Relaxed structures: amorphous SiO2/HfO2 with an oxide layer of 75% Gd and 25% Al

Each slab has the added oxide between SiO2 below and HfO2 above. Learned potentials melted, quenched and relaxed it. DFT then relaxed only its middle, for up to 12 steps.

A slab (Al2Gd6Hf24O108Si24), relaxed in r2SCAN:
164
Lattice="10.5 0 0 0 10.5 0 0 0 29" pbc="T T F"
O 7.549 8.555 5.223
O 9.002 6.321 5.404
O 10.416 8.448 5.36
O 5.518 10.246 5.567
O 6.22 2.295 5.755
Si 8.935 7.883 5.764
O 3.552 1.296 5.864
O 8.865 1.651 5.948
O 2.024 6.709 6.017
O 2.268 9.375 5.976
O 0.997 1.225 6.093
Si 5.123 1.172 6.245
O 8.237 4.099 6.214
O 0.493 4.634 6.163
Si 1.264 8.144 6.263
Si 6.49 9.203 6.302
Si 9.44 5.14 6.433
Si 2.34 0.419 6.499
Si 7.66 2.62 6.466
Si 10.136 1.412 6.918
Si 1.809 5.321 6.883
O 3.163 4.462 7.185
O 5.609 8.139 7.157
O 8.773 8.165 7.373
O 7.305 10.165 7.35
O 9.89 0.076 7.796
O 0.75 8.021 7.812
O 5.156 1.197 7.883
O 10.246 2.674 7.946
O 9.471 5.821 7.91
O 2.434 0.303 8.108
O 7.465 2.416 8.071
Si 8.641 9.618 8.075
O 1.423 5.681 8.436
O 5.323 3.706 8.583
Si 4.047 4.688 8.577
O 4.529 6.225 8.589
Si 0.167 6.698 8.609
Si 5.025 7.752 8.633
Si 6.013 2.256 8.78
O 3.753 8.69 9.05
Si 2.773 9.93 9.407
Si 10.34 2.642 9.628
O 8.393 9.376 9.644
O 6.158 8.015 9.747
O 3.438 4.36 9.989
O 0.942 3.714 10.072
O 0.397 1.235 10.157
O 10.43 6.818 10.181
O 3.423 0.642 10.279
O 6.076 1.829 10.316
O 1.473 9.437 10.276
O 9.062 3.09 10.597
Si 7.279 8.752 10.674
Si 2.229 4.084 10.954
Si 0.631 0.007 11.213
O 6.609 10.02 11.478
Si 0.467 6.293 11.623
Si 6.007 0.984 11.687
Si 3.122 1.271 11.733
O 1.864 5.479 11.684
O 7.808 7.75 11.783
O 2.7 2.833 11.874
O 9.765 10.202 11.935
Si 9.162 3.621 12.153
O 9.878 5.126 12.164
O 1.834 0.46 12.357
O 4.557 0.964 12.406
O 0.385 7.522 12.602
O 6.939 1.785 12.769
O 7.713 4.181 12.817
O 9.764 2.594 13.224
Gd 8.299 6.458 13.37
Si 6.624 3.187 13.626
O 5.187 3.854 13.588
Gd 8.942 0.504 13.747
Al 0.58 8.195 14.222
O 0.082 9.868 14.532
O 2.6 5.007 14.728
O 2.218 8.301 14.82
O 4.188 1.661 14.875
O 9.935 7.022 14.874
O 6.899 10.369 14.953
Gd 2.29 0.073 15.121
O 7.203 7.123 15.113
O 7.018 2.799 15.165
Hf 3.918 3.695 15.243
Gd 0.555 4.32 15.724
O 8.633 5.061 15.947
Hf 5.611 1.067 16.027
O 2.163 2.696 16.002
Gd 3.234 6.782 16.116
Hf 6.603 8.725 16.104
O 4.276 9.913 16.142
O 5.035 5.041 16.292
Al 8.83 6.902 16.259
O 8.451 8.695 16.718
Hf 6.973 4.348 16.872
O 1.181 0.225 16.979
O 1.473 5.764 16.952
O 5.473 2.698 17.227
O 5.108 7.718 17.189
O 0.011 3.009 17.502
O 6.197 10.183 17.613
O 9.928 6.963 17.7
Hf 1.767 1.946 17.935
O 2.409 8.391 17.971
O 7.238 6.122 18.089
Hf 4.051 9.462 18.157
Gd 10.248 9.482 18.152
O 3.572 0.902 18.402
O 7.859 3.5 18.38
O 3.417 6.156 18.62
O 8.682 0.739 18.701
O 2.872 3.406 18.708
Hf 1.457 6.446 18.787
Hf 5.265 6.511 18.929
Hf 9.435 2.623 19.095
Hf 4.636 2.788 19.128
Hf 8.895 6.609 19.314
Hf 7.177 10.15 19.347
O 8.211 8.431 19.439
O 0.577 1.388 19.557
O 5.526 4.6 19.603
O 0.099 5.045 19.588
O 5.446 8.446 19.609
O 5.9 1.211 19.743
O 0.364 7.96 19.692
O 4.27 2.988 21.281
O 9.522 2.991 21.271
O 4.272 6.485 21.281
O 9.523 6.483 21.271
O 4.275 9.984 21.279
O 9.526 9.983 21.271
O 1.55 2.979 21.473
O 6.797 2.983 21.476
O 1.55 6.479 21.475
O 6.799 6.482 21.477
O 1.553 9.98 21.47
O 6.8 9.982 21.472
Hf 0.44 1.229 21.755
Hf 5.687 1.232 21.765
Hf 0.437 4.73 21.758
Hf 5.685 4.733 21.766
Hf 0.44 8.228 21.756
Hf 5.688 8.233 21.764
Hf 3.021 2.978 22.865
Hf 8.275 2.983 22.859
Hf 3.022 6.478 22.865
Hf 8.276 6.481 22.86
Hf 3.022 9.979 22.862
Hf 8.276 9.981 22.857
O 4.318 1.232 23.236
O 9.57 1.234 23.225
O 4.316 4.733 23.239
O 9.569 4.735 23.232
O 4.318 8.231 23.236
O 9.57 8.231 23.227
O 1.876 1.227 23.286
O 7.131 1.232 23.286
O 1.875 4.727 23.288
O 7.128 4.732 23.289
O 1.876 8.23 23.287
O 7.13 8.234 23.287

A slab (Al2Gd6Hf24O108Si24), relaxed in r2SCAN:
164
Lattice="10.5 0 0 0 10.5 0 0 0 29" pbc="T T F"
O 5.884 4.93 5.2
O 6.747 2.186 5.286
O 7.482 9.965 5.352
O 4.007 6.961 5.485
O 6.456 7.503 5.498
O 4.28 2.982 5.649
O 2.08 8.963 5.693
O 2.395 1.121 5.768
O 1.597 6.34 5.822
Si 5.82 3.424 5.856
O 1.711 3.65 5.852
Si 5.43 6.338 5.928
Si 7.099 0.85 6.153
Si 2.645 7.499 6.174
O 8.898 7.745 6.211
Si 7.484 8.54 6.164
Si 2.865 2.581 6.289
O 9.919 5.189 6.272
Si 1.023 4.974 6.463
Si 1.762 10.338 6.523
O 0.201 0.15 6.852
O 5.765 0.5 7.052
Si 9.241 6.435 7.101
O 8.332 1.097 7.173
O 6.34 3.605 7.397
O 5.428 6.012 7.543
O 7.07 8.876 7.712
O 7.943 5.783 7.792
O 2.886 7.628 7.779
O 3.097 2.569 7.888
Si 9.657 0.679 7.983
O 2.472 10.2 7.967
O 1.308 4.886 8.065
Si 6.574 5.019 8.18
O 10.321 6.966 8.222
Si 6.027 9.979 8.303
Si 3.154 8.936 8.701
O 10.076 2.051 8.777
O 4.735 9.194 8.831
O 9.441 9.993 9.057
Si 0.49 5.794 9.161
Si 3.252 2.894 9.448
O 6.709 0.074 9.641
O 3.939 4.287 9.835
O 6.445 4.83 9.763
O 9.802 4.969 9.901
O 1.78 2.908 10.088
O 4.105 1.695 10.159
Si 0.383 2.163 10.214
O 2.634 8.724 10.226
O 1.443 6.463 10.26
Si 9.945 10.021 10.591
O 0.601 0.634 10.736
Si 5.111 5.052 10.682
O 4.799 6.59 10.847
O 0.046 8.595 10.988
Si 1.499 7.852 11.081
Si 6.968 0.025 11.228
O 10.092 2.903 11.392
Si 9.502 4.428 11.425
O 8.631 0.026 11.491
Si 4.492 1.339 11.69
O 6.142 1.336 11.797
O 8.079 4.277 12.084
Gd 4.437 8.278 12.054
O 6.566 9.266 12.144
O 5.278 4.332 12.169
O 3.838 10.469 12.203
O 10.446 5.44 12.33
O 2.098 7.755 12.565
O 3.785 2.362 12.775
Si 4.229 3.854 13.367
O 2.99 4.821 13.545
O 9.678 7.868 13.483
Si 10.033 6.294 13.627
Gd 8.43 9.784 13.819
O 0.582 10.236 13.792
Gd 7.346 3.449 13.986
O 4.181 7.411 14.018
Gd 2.734 0.606 14.199
Al 2.766 6.33 14.336
O 8.841 5.539 14.411
O 7.505 1.22 14.495
O 0.895 6.491 14.647
O 5.141 3.611 14.716
Hf 0.651 8.684 14.867
O 4.732 0.067 15.213
O 2.792 2.383 15.367
O 6.957 9.221 15.388
Al 6.384 0.525 15.705
Gd 4.801 8.411 15.841
O 2.395 9.339 15.781
O 9.535 9.122 15.864
O 8.156 3.562 16.067
O 3.13 6.303 16.104
Gd 9.261 5.439 16.542
Hf 4.11 2.868 16.617
O 5.903 1.933 16.799
Hf 8.041 8.857 17.237
O 0.603 4.685 17.448
O 6.97 0.06 17.515
O 0.846 0.606 17.496
O 6.393 7.66 17.459
O 5.788 4.311 17.573
Hf 7.42 3.085 17.802
Hf 2.252 5.883 17.778
O 1.444 7.846 17.775
Hf 2.335 9.892 17.767
O 3.696 1.144 17.943
O 9.157 7.227 17.856
O 3.249 4.04 18.069
O 4.209 9.111 18.129
O 8.541 4.64 18.531
O 9.045 2.216 18.745
Hf 5.463 0.629 18.776
O 9.223 9.546 18.86
O 3.797 6.353 19.038
Hf 10.326 0.773 19.137
Hf 10.307 4.038 19.213
Hf 4.865 4.58 19.244
Hf 5.351 7.736 19.167
Hf 10.487 7.893 19.157
O 6.115 2.462 19.516
O 0.846 5.95 19.642
O 1.244 9.58 19.638
O 0.968 2.465 19.716
O 6.248 5.982 19.74
O 6.242 9.47 19.733
O 5.087 0.744 21.302
O 10.336 0.746 21.3
O 5.083 4.233 21.304
O 10.332 4.234 21.311
O 5.085 7.734 21.298
O 10.334 7.732 21.3
O 2.36 0.737 21.491
O 7.611 0.74 21.499
O 2.357 4.233 21.505
O 7.608 4.237 21.508
O 2.356 7.73 21.489
O 7.608 7.738 21.495
Hf 1.241 2.484 21.79
Hf 6.492 2.487 21.792
Hf 1.24 5.981 21.79
Hf 6.492 5.986 21.787
Hf 1.245 9.484 21.777
Hf 6.495 9.488 21.786
Hf 3.826 0.733 22.882
Hf 9.08 0.738 22.885
Hf 3.828 4.231 22.887
Hf 9.076 4.236 22.894
Hf 3.825 7.731 22.877
Hf 9.076 7.737 22.883
O 5.116 9.485 23.249
O 10.368 9.488 23.245
O 2.677 2.479 23.316
O 5.116 2.485 23.262
O 7.929 2.486 23.321
O 10.368 2.483 23.264
O 2.678 5.986 23.313
O 5.116 5.985 23.254
O 7.927 5.992 23.315
O 10.367 5.988 23.261
O 2.678 9.481 23.303
O 7.929 9.487 23.314

A slab (Al2Gd6Hf24O108Si24), relaxed in r2SCAN:
164
Lattice="10.5 0 0 0 10.5 0 0 0 29" pbc="T T F"
O 0.84 8.941 5.212
O 9.098 7.178 5.454
O 5.346 7.885 5.531
O 3.725 9.862 5.475
O 8.989 4.465 5.716
O 6.382 10.398 5.666
O 1.665 0.791 5.779
O 8.192 1.866 5.871
O 2.261 3.598 5.943
O 4.191 5.452 5.907
O 6.791 5.821 5.932
Si 2.143 9.735 5.916
Si 9.937 8.491 5.991
Si 5.168 9.394 6.099
O 8.937 9.77 6.08
Si 8.383 5.905 6.201
Si 5.375 6.476 6.329
Si 7.77 0.373 6.379
Si 1.586 2.216 6.541
Si 9.028 3.075 6.568
O 0.037 2.566 6.747
Si 2.922 4.879 6.735
O 1.899 6.135 6.974
O 2.336 8.826 7.277
O 10.449 7.977 7.445
O 5.347 9.317 7.727
O 8.534 5.994 7.826
Si 1.474 7.513 7.754
O 2.355 1.893 7.927
O 5.153 6.781 7.927
O 7.542 0.557 7.975
O 8.458 3.424 8.066
O 3.437 4.273 8.166
Si 5.214 8.133 8.842
Si 8.52 4.809 8.936
Si 2.932 2.97 8.981
O 1.365 6.715 9.248
Si 8.283 0.516 9.498
O 9.955 0.653 9.621
O 3.807 8.357 9.639
O 1.643 3.837 9.671
O 7.192 4.985 9.749
O 9.818 5.045 9.877
Si 0.945 5.292 9.956
O 6.26 7.584 9.988
O 4.027 2.638 10.068
O 8.003 9.558 10.156
O 4.779 5.379 10.323
O 7.584 1.609 10.518
Si 6.256 6.043 10.532
O 1.591 9.567 10.534
Si 0.404 0.141 10.917
Si 4.534 3.913 10.953
Si 3.117 9.043 10.98
O 4.083 10.207 11.457
O 5.902 3.401 11.57
O 1.064 5.481 11.582
O 1.156 1.357 11.69
Si 8.418 9.216 11.722
Si 7.303 2.514 11.856
O 6.798 5.945 12.042
O 9.814 10.03 11.955
O 8.461 3.567 12.146
O 3.497 4.228 12.143
O 8.714 7.666 12.084
O 2.967 7.891 12.176
Gd 9.092 5.548 12.559
Si 2.068 4.775 12.688
O 7.168 9.614 12.686
Gd 5.106 0.321 13.233
Si 1.688 1.821 13.166
O 6.704 1.919 13.245
O 1.302 3.47 13.219
O 3.317 1.698 13.416
Gd 6.674 7.598 13.549
Si 3.542 7.358 13.636
O 4.756 6.211 13.703
O 2.263 5.969 13.751
O 4.732 8.7 13.874
Gd 5.605 4.069 13.967
O 1.097 1.205 14.513
O 7.989 6.003 14.521
O 3.958 3.744 15.218
O 3.094 7.736 15.227
O 4.978 -0.001 15.831
Gd 2.718 2.059 15.794
Al 4.55 8.723 15.751
Gd 2.926 5.526 15.936
Al 7.09 5.921 16.023
O 5.961 7.393 15.954
O 6.403 4.309 16.054
O 1.457 3.891 16.363
O 4.339 2.127 17.61
O 4.299 8.785 17.578
O 7.336 6.068 17.737
Hf 5.586 0.323 17.832
O 1.723 1.762 17.85
O 6.855 1.957 17.778
O 9.716 1.987 17.805
O 4.599 5.57 17.755
O 1.986 6.102 17.843
O 9.643 9.064 17.842
Hf 5.635 3.688 17.915
O 9.963 5.561 17.881
O 1.614 9.112 17.888
O 6.81 9.147 17.905
Hf 0.382 3.68 18.026
Hf 5.696 7.368 18.19
Hf 0.309 0.248 18.291
Hf 0.377 7.396 18.294
O 4.15 0.26 19.3
Hf 3.062 2.04 19.337
Hf 8.231 2.044 19.299
Hf 3.017 9.027 19.312
Hf 3.151 5.587 19.375
Hf 8.43 5.56 19.365
Hf 8.212 9.108 19.358
O 4.16 3.78 19.467
O 1.645 3.829 19.639
O 9.363 3.768 19.554
O 6.856 3.916 19.571
O 4.192 7.329 19.627
O 9.38 0.322 19.679
O 9.412 7.34 19.672
O 6.864 0.359 19.78
O 6.886 7.36 19.835
O 1.632 0.294 19.856
O 1.618 7.406 19.878
O 2.762 2.085 21.448
O 8.011 2.096 21.44
O 2.764 5.591 21.447
O 8.014 5.582 21.44
O 2.76 9.087 21.448
O 8.008 9.084 21.439
O 0.237 2.089 21.634
O 5.484 2.089 21.635
O 0.239 5.59 21.639
O 5.487 5.588 21.633
O 0.234 9.089 21.634
O 5.483 9.089 21.636
Hf 1.354 0.339 21.93
Hf 6.6 0.339 21.923
Hf 1.356 3.839 21.931
Hf 6.607 3.839 21.925
Hf 1.356 7.34 21.932
Hf 6.603 7.339 21.922
Hf 4.022 2.087 23.03
Hf 9.269 2.088 23.024
Hf 4.024 5.587 23.028
Hf 9.269 5.586 23.026
Hf 4.019 9.087 23.031
Hf 9.267 9.087 23.023
O 2.728 0.337 23.402
O 7.977 0.34 23.388
O 2.733 3.84 23.4
O 7.98 3.84 23.401
O 2.73 7.34 23.404
O 7.978 7.336 23.392
O 5.17 0.338 23.455
O 10.417 0.338 23.452
O 5.175 3.838 23.453
O 10.421 3.837 23.454
O 5.173 7.337 23.452
O 10.419 7.34 23.456

A slab (Al2Gd6Hf24O108Si24), relaxed in r2SCAN:
164
Lattice="10.5 0 0 0 10.5 0 0 0 29" pbc="T T F"
O 9.739 0.756 5.177
O 1.187 9.284 5.306
O 9.006 8.667 5.505
O 8.738 3.546 5.604
O 8.251 6.157 5.588
Si 10.173 9.781 5.763
O 3.973 8.956 5.906
O 6.047 0.08 6.022
O 2.245 6.961 5.963
Si 9.345 2.083 6.087
O 5.645 2.652 6.113
O 3.972 4.904 6.112
O 6.487 8.022 6.175
Si 2.411 8.58 6.178
Si 8.047 7.609 6.302
Si 8.325 4.835 6.525
O 3.032 2.526 6.631
Si 5.438 9.182 6.581
Si 4.377 3.445 6.745
Si 6.451 1.424 6.825
O 0.265 2.458 6.753
O 8.058 1.578 6.948
Si 2.793 5.747 6.892
Si 1.647 2.975 7.386
O 1.712 4.614 7.364
O 6.914 4.845 7.372
O 10.213 9.863 7.384
O 9.506 5.06 7.638
O 2.159 9.079 7.714
O 8.411 7.379 7.911
O 3.34 6.514 8.204
O 5.422 9.258 8.224
O 4.755 3.789 8.305
O 0.404 7.352 8.307
Si 0.667 8.96 8.328
O 5.941 1.275 8.358
Si 9.608 6.411 8.536
O 1.731 2.239 8.815
Si 6.05 4.673 8.753
Si 5.269 0.062 9.171
O 5.525 6.024 9.43
O 3.78 0.592 9.552
Si 3.997 6.551 9.702
O 7.002 3.952 9.844
O 0.402 9.477 9.811
Si 2.591 1.57 10.041
O 9.451 6.09 10.09
O 4.036 7.901 10.539
O 6.217 10.268 10.46
O 3.171 5.444 10.598
O 3.124 2.847 10.919
O 0.8 4.316 10.95
O 1.694 0.732 11.113
Si 9.98 5.189 11.299
Si 0.625 10.034 11.299
Si 7.288 3.66 11.404
Si 2.398 4.269 11.351
O 7.347 2.039 11.534
Si 6.491 0.708 11.806
O 8.777 4.242 11.81
O 9.791 0.088 12.028
Gd 5.182 8.594 12.249
O 1.102 8.738 12.2
O 4.982 0.832 12.334
O 6.174 4.206 12.443
O 6.657 7.114 12.366
O 10.492 6.205 12.503
O 7.314 10.13 12.711
O 2.528 4.232 12.959
Si 0.189 7.753 13.121
Si 8.85 9.982 13.249
O 9.221 8.379 13.291
Gd 4.444 2.714 13.43
Hf 6.178 5.9 13.773
O 4.525 7.265 13.948
O 6.352 1.898 14.408
Gd 0.912 5.034 14.411
O 0.898 7.385 14.514
O 9.099 0.12 14.679
O 7.945 5.347 14.712
O 4.952 4.462 14.768
O 0.062 3.163 15.01
O 3.768 1.41 15.132
O 5.752 9.499 15.29
Gd 7.855 3.118 15.431
O 2.798 9.103 15.424
Al 4.698 8.158 15.496
O 6.057 6.659 15.846
Hf 5.59 0.848 15.921
O 2.373 5.523 15.866
Al 2.758 0.25 16.016
O 1.161 0.983 16.289
Si 0.245 2.33 16.351
Hf 4.293 5.388 16.368
Hf 1.867 7.535 16.355
O 10.172 5.848 16.467
Hf 7.995 6.364 16.521
O 9.223 1.935 16.726
Gd 9.512 10.152 16.818
O 3.84 7.356 16.86
O 6.61 2.18 16.994
O 8.494 8.172 17.064
O 4.033 0.019 17.276
O 0.788 8.846 17.421
O 8.05 4.559 17.51
O 0.796 3.243 17.61
O 4.26 3.967 17.64
O 7.596 10.324 18.02
Hf 0.168 5.17 18.232
O 1.564 6.557 18.368
O 6.918 6.711 18.481
Gd 7.731 1.82 18.888
O 9.995 1.058 19.012
Hf 7.634 8.573 18.975
O 9.502 6.472 19.203
Hf 4.163 10.268 19.233
O 2.774 1.363 19.278
O 5.38 1.359 19.316
Hf 4.196 2.999 19.323
Hf 0.705 8.123 19.318
Hf 0.974 2.168 19.439
Hf 7.722 5.181 19.394
O 9.456 3.921 19.716
O 2.332 3.848 19.822
O 6.088 4.017 19.795
O 9.442 9.045 19.771
O 2.402 9.168 19.778
O 5.844 9.194 19.758
O 0.674 2.583 21.422
O 4.199 2.584 21.424
O 7.686 2.581 21.427
O 0.689 7.834 21.42
O 4.208 7.835 21.417
O 7.698 7.832 21.422
O 0.691 5.109 21.62
O 4.196 5.11 21.621
O 7.692 5.112 21.626
O 0.689 10.361 21.613
O 4.194 10.363 21.611
O 7.692 10.363 21.62
Hf 2.441 4.003 21.904
Hf 5.944 3.997 21.913
Hf 9.438 3.997 21.911
Hf 5.945 9.248 21.901
Hf 9.44 9.247 21.904
Hf 2.443 9.252 21.897
Hf 0.685 1.334 23.005
Hf 4.19 1.333 23.006
Hf 7.688 1.334 23.013
Hf 0.695 6.586 23.006
Hf 4.199 6.588 23.005
Hf 7.697 6.588 23.012
O 2.439 0.193 23.423
O 5.936 0.188 23.428
O 9.441 0.188 23.43
O 2.433 2.633 23.372
O 5.938 2.631 23.39
O 9.432 2.631 23.388
O 2.445 5.446 23.429
O 5.944 5.442 23.437
O 9.447 5.441 23.434
O 2.449 7.886 23.369
O 5.949 7.884 23.381
O 9.445 7.883 23.383

A slab (Al2Gd6Hf24O108Si24), relaxed in r2SCAN:
164
Lattice="10.5 0 0 0 10.5 0 0 0 29" pbc="T T F"
O 8.508 2.124 5.289
O 2.84 7.321 5.339
O 8 7.351 5.299
O 0.157 7.94 5.256
O 0.565 1.267 5.443
O 5.884 2.443 5.528
O 5.411 6.386 5.504
O 2.162 9.77 5.453
O 3.276 1.653 5.659
O 7.429 4.682 5.657
O 9.048 9.944 5.654
Si 1.643 8.293 5.836
Si 9.534 1 5.921
Si 9.2 8.319 5.905
Si 7.337 3.072 5.962
Si 6.974 6.236 5.975
Si 1.981 0.748 6.068
Si 3.934 6.487 6.198
O 3.195 5.057 6.423
Si 4.66 1.943 6.478
O 4.979 0.571 7.294
O 1.437 8.235 7.433
O 9.583 1.3 7.525
O 9.196 7.953 7.508
O 7.467 2.858 7.57
O 4.41 3.12 7.567
O 7.012 6.582 7.576
O 4.149 7.168 7.64
O 1.915 0.639 7.714
Si 3.121 4.091 7.711
O 1.792 3.168 7.843
O 7.395 0.229 8.14
Si 8.22 1.629 8.328
Si 5.835 0.018 8.547
Si 8.152 7.243 8.537
O 5.629 8.939 8.696
Si 1.863 1.843 8.805
Si 4.342 8.042 8.949
Si 1.502 8.482 8.973
O 3.231 4.909 9.13
O 3.031 8.911 9.345
O 8.686 5.924 9.354
O 0.487 9.567 9.502
O 1.085 7.027 9.55
O 3.167 1.88 9.759
O 8.055 8.268 9.834
O 0.658 1.562 9.865
O 8.551 1.758 9.853
O 5.43 0.676 9.964
O 4.543 7 10.144
Si 3.632 5.712 10.458
Si 0.251 0.18 10.65
Si 4.271 1.404 10.849
O 8.166 3.859 10.895
Si 8.669 5.396 10.899
Si 0.681 6.617 11.056
O 9.253 10.246 11.172
Si 8.587 2.338 11.346
O 10.277 5.307 11.291
Si 8.77 8.665 11.268
O 2.282 6.182 11.471
O 4.409 5.008 11.645
O 10.177 7.804 11.581
O 4.886 2.552 11.749
O 7.599 6.049 11.91
O 1.15 10.417 11.934
O 3.638 0.443 12.032
O 7.367 1.873 12.286
O 9.916 2.279 12.257
Gd 6.446 4.03 12.5
O 7.778 8.658 12.536
Al 3.317 5.611 12.979
Si 2.375 10.358 12.956
O 2.704 8.899 13.434
O 2.748 4.024 13.496
O 4.575 6.76 13.625
Gd 7.259 0.046 13.664
Gd 4.104 2.155 13.899
O 8.335 4.192 13.889
Gd 6.793 7.015 14.044
O 2.168 0.911 14.191
Hf 9.516 2.78 14.195
O 2.117 6.329 14.224
O 5.529 3.796 14.446
Al 3.255 7.664 14.503
O 5.365 0.479 14.624
O 8.521 1.262 14.922
O 6.819 8.874 15.233
Hf 2.133 4.546 15.276
O 0.636 3.189 15.382
O 3.382 3.076 15.835
O 6.587 5.861 15.931
O 3.922 8.233 15.969
Hf 5.199 9.721 16.236
Hf 1.753 1.433 16.267
Hf 5.197 4.459 16.329
O 3.539 5.582 16.333
O 0.198 0.486 16.635
O 3.489 0.444 16.75
Gd 8.617 0.815 17.208
O 9.396 7.097 17.416
O 1.885 7.716 17.513
O 8.879 2.82 17.672
O 5.949 0.252 17.848
O 5.546 3.04 17.767
Gd 7.296 6.765 17.847
O 5.519 8.244 17.839
O 2.219 2.405 18.044
Hf 3.681 7.023 17.969
Hf 4.179 1.573 18.311
O 5.246 5.55 18.282
Hf 0.471 6.822 18.457
O 0.125 4.871 18.872
O 2.492 5.633 18.944
O 8.956 10.255 19.073
O 7.62 5.115 19.288
Hf 9.069 3.633 19.399
Hf 1.899 3.804 19.5
Hf 5.862 4.071 19.554
Hf 5.404 9.343 19.561
O 4.11 0.265 19.719
O 3.921 3.047 19.909
O 4.044 7.918 19.881
O 7.506 8.238 19.936
O 7.264 2.688 20.045
O 10.336 8.032 19.956
Si 8.997 8.998 19.98
O 0.289 2.692 20.089
O 5.569 3.961 21.649
O 9.07 3.955 21.646
O 5.57 9.21 21.647
O 9.067 9.205 21.647
O 2.072 3.954 21.651
O 2.073 9.202 21.65
O 2.07 1.425 21.843
O 5.569 1.432 21.841
O 9.071 1.428 21.843
O 2.07 6.675 21.844
O 5.57 6.683 21.847
O 9.07 6.678 21.838
Hf 0.321 2.542 22.132
Hf 3.819 2.545 22.132
Hf 7.32 2.546 22.13
Hf 0.321 7.791 22.129
Hf 3.818 7.794 22.134
Hf 7.321 7.796 22.13
Hf 2.069 5.205 23.236
Hf 5.569 5.209 23.235
Hf 9.069 5.208 23.23
Hf 2.069 10.455 23.234
Hf 5.569 10.459 23.231
Hf 9.068 10.457 23.232
O 0.32 3.912 23.604
O 3.821 3.913 23.607
O 7.32 3.914 23.604
O 0.318 9.161 23.601
O 3.821 9.163 23.607
O 7.32 9.164 23.605
O 0.319 1.103 23.662
O 3.819 1.105 23.658
O 7.318 1.106 23.656
O 0.317 6.354 23.659
O 3.817 6.355 23.662
O 7.323 6.356 23.657

A slab (Al2Gd6Hf24O108Si24), relaxed in r2SCAN:
164
Lattice="10.5 0 0 0 10.5 0 0 0 30" pbc="T T F"
O 2.934 7.616 5.472
O 2.021 5.082 5.625
O 2.283 10.496 5.84
O 10.009 3.853 5.99
O 4.697 5.555 6.03
O 1.854 2.555 6.245
O 7.084 4.106 6.246
Si 3.159 6.142 6.155
Si 1.091 3.98 6.423
Si 2.674 8.983 6.354
O 6.705 0.15 6.604
Si 2.622 1.268 6.824
O 4.266 1.364 6.811
Si 8.585 3.684 6.837
O 9.384 10.019 6.8
Si 6.032 5.204 6.92
O 4.204 9.258 6.931
Si 5.177 0.056 7.21
O 8.49 2.088 7.181
O 6.965 6.523 7.173
O 1.292 8.655 7.185
Si 8.154 0.487 7.331
O 9.471 7.399 7.404
Si 10.236 8.835 7.596
O 2.877 6.383 7.743
O 1.141 4.42 7.99
O 8.774 4.814 8.017
Si 8.352 6.4 8.036
O 2.164 1.002 8.383
O 5.543 4.683 8.393
Si 2.068 5.465 8.806
O 5.476 10.496 8.773
O 8.065 0.122 8.909
O 10.206 9.215 9.177
O 8.089 6.801 9.549
O 3.134 4.557 9.597
O 1.051 6.436 9.572
Si 4.751 4.592 9.786
Si 9.385 10.48 9.897
Si 2.421 0.548 10.04
O 9.823 1.527 9.969
O 5.673 8.236 10.047
Si 5.17 9.758 10.133
O 3.567 9.893 10.249
O 5.084 3.324 10.732
O 5.071 5.84 10.698
Gd 10.135 3.433 10.756
O 1.174 0.048 10.898
O 3.065 1.8 10.943
O 8.492 4.689 11.104
Si 8.406 6.282 11.052
Si 0.863 6.641 11.19
Si 5.681 7.177 11.27
O 8.731 9.983 11.361
O 6.01 10.417 11.384
O 9.795 6.972 11.526
O 1.12 5.068 11.592
Si 4.079 2.686 11.841
O 1.805 7.705 11.825
O 7.172 6.929 11.901
Si 7.422 10.414 12.216
O 4.734 7.753 12.423
O 7.638 1.417 12.821
O 0.277 3.148 12.931
O 3.198 3.564 12.893
Gd 1.178 9.461 12.89
O 5.113 2.113 13
Al 1.652 4.356 13.085
O 7.121 9.471 13.543
Si 6.599 2.327 13.662
O 7.2 3.771 13.935
O 0.015 0.673 14.011
Hf 5.279 8.661 14.006
O 3.171 9.425 14.055
Si 0.132 2.221 14.269
O 0.062 8.012 14.251
O 1.785 5.482 14.362
O 6.257 7.2 14.787
O 9.209 5.779 15.011
O 1.51 2.699 15.091
Gd 8.375 7.939 15.077
O 6.186 1.754 15.163
Al 8.213 4.341 15.25
Gd 3.72 2.857 15.442
O 9.562 3.022 15.356
Hf 0.512 6.468 15.442
Si 3.281 9.763 15.662
O 3.533 0.818 15.804
O 4.592 8.815 15.978
O 7.137 4.812 16.576
O 2.138 9.147 16.641
Si 6.401 1.417 16.736
O 10.079 7.878 16.717
O 4.434 4.61 16.93
Gd 5.569 6.841 16.897
O 0.38 0.957 17.039
Hf 0.535 2.897 16.973
O 1.103 5.02 17.043
O 6.741 10.403 16.98
O 7.526 7.912 17.188
O 7.596 2.345 17.392
Hf 0.286 9.528 17.42
O 5.145 2.128 17.516
O 2.452 2.871 17.725
O 3.31 6.823 17.855
Hf 6.149 4.021 18.114
Hf 2.774 4.956 18.172
Hf 7.262 9.283 18.569
O 10.057 2.989 18.733
O 3.661 10.488 18.671
O 5.361 8.356 18.785
Hf 3.215 8.598 18.752
O 9.186 10.214 18.76
O 6.089 5.83 19.001
Hf 3.604 1.834 19.115
O 1.211 8.969 19.089
Hf 8.308 1.819 19.221
O 4.491 3.684 19.539
O 6.821 0.581 19.73
O 7.114 3.334 19.851
O 1.943 4.718 19.985
O 1.98 1.681 20.49
Hf 0.417 3.597 20.505
Hf 5.712 7.168 20.474
Gd 0.468 10.455 20.485
O 3.478 8.045 20.643
O 7.129 8.775 20.594
O 4.59 1.478 20.924
O 9.538 1.681 20.857
O 9.517 4.822 20.861
Hf 5.594 3.442 21.355
O 4.857 5.507 21.601
Hf 5.93 10.429 21.575
O 7.275 6.675 21.924
O 6.751 1.908 22.133
O 5.316 8.26 22.226
O 1.789 10.069 22.224
O 1.425 3.424 22.35
O 9.8 10.044 22.348
O 1.643 6.684 22.364
Hf 3.001 1.432 22.486
Hf 8.607 1.29 22.639
O 4.049 3.251 22.639
Hf 8.64 5.112 22.604
O 9.686 6.902 22.602
Hf 2.943 5.045 22.664
Hf 3.232 8.469 22.673
O 9.295 3.208 22.843
O 4.228 10.393 22.911
Hf 8.302 8.412 23.009
O 7.299 10.206 23.007
O 6.731 4.625 23.384
Hf 5.857 6.489 23.463
O 3.862 6.636 23.724
Hf 0.608 10.142 23.937
Hf 0.432 3.257 24.044
O 1.82 1.474 24.149
Hf 0.546 6.795 24.063
O 9.816 1.292 24.331
O 1.901 8.52 24.303
O 1.812 4.9 24.372
O 9.836 5.083 24.384
O 7.133 7.615 24.414
O 9.874 8.553 24.488
